Relaxed surfaces of LiRbSe (P4/nmm)

Miller indices refer to the conventional cell with roughly a = 4.5 Å, c = 7.5 Å. A slab's termination, or an adsorbate's site, needn't be the most stable one. Unless it was free, the lattice is the bulk crystal's, which may come from another functional.

A (001) slab (4 Li, 4 Rb and 4 Se atoms), relaxed in r2SCAN+rVV10:
12
Lattice="4.5756 0 0 0 4.5756 0 0 0 28.4353" pbc="T T F"
Rb 3.432 3.432 7.968
Se 1.144 1.144 9.14
Li 3.432 1.144 10.496
Li 1.144 3.432 10.496
Se 3.432 3.432 11.845
Rb 1.144 1.144 13.039
Rb 3.432 3.432 15.397
Se 1.144 1.144 16.591
Li 3.432 1.144 17.939
Li 1.144 3.432 17.939
Se 3.432 3.432 19.296
Rb 1.144 1.144 20.467
